Relaxed point defects in InSb (F-43m)

Each is one defect in a periodic cell, named by the atoms that it adds and removes. Nearby atoms may have rearranged, and its site needn't be the most stable one. Unless it was free, the lattice is the bulk crystal's, which may come from another functional.

One interstitial H atom (HIn16Sb16), relaxed in r2SCAN+rVV10 with the lattice free:
33
Lattice="6.5806 -6.544 -6.544 6.5075 6.5076 6.5075 6.5441 -6.5805 6.5441" pbc="T T T"
In 9.813 -6.598 -3.3
In 6.536 -3.321 -3.3
Sb 11.429 -4.979 -1.64
Sb 8.155 -1.705 -1.64
In 6.607 -6.527 -0.122
In 9.849 -9.827 0.035
In 13.08 -6.618 -0.039
In 3.307 -3.285 0.035
In 9.851 -3.283 -0.003
In 6.515 -0.054 -0.039
Sb 14.699 -4.958 1.577
Sb 8.206 -4.928 1.598
Sb 11.482 -1.651 1.617
Sb 8.175 1.565 1.577
Sb 11.47 -8.196 1.666
Sb 4.938 -1.664 1.666
In 13.059 -3.357 3.228
In 9.777 -0.074 3.228
In 9.771 -6.588 3.274
In 16.238 -6.563 3.299
In 6.545 -3.362 3.274
In 6.571 3.104 3.299
Sb 14.72 -1.741 4.847
Sb 11.393 1.586 4.847
Sb 17.958 -4.965 4.897
Sb 11.434 -4.947 4.915
Sb 8.187 -1.699 4.915
Sb 8.169 4.825 4.897
In 9.856 -3.278 6.584
Sb 8.187 -4.947 8.162
Sb 11.693 -1.441 8.421
H 12.713 -0.421 9.441
In 13.053 -0.081 13.007
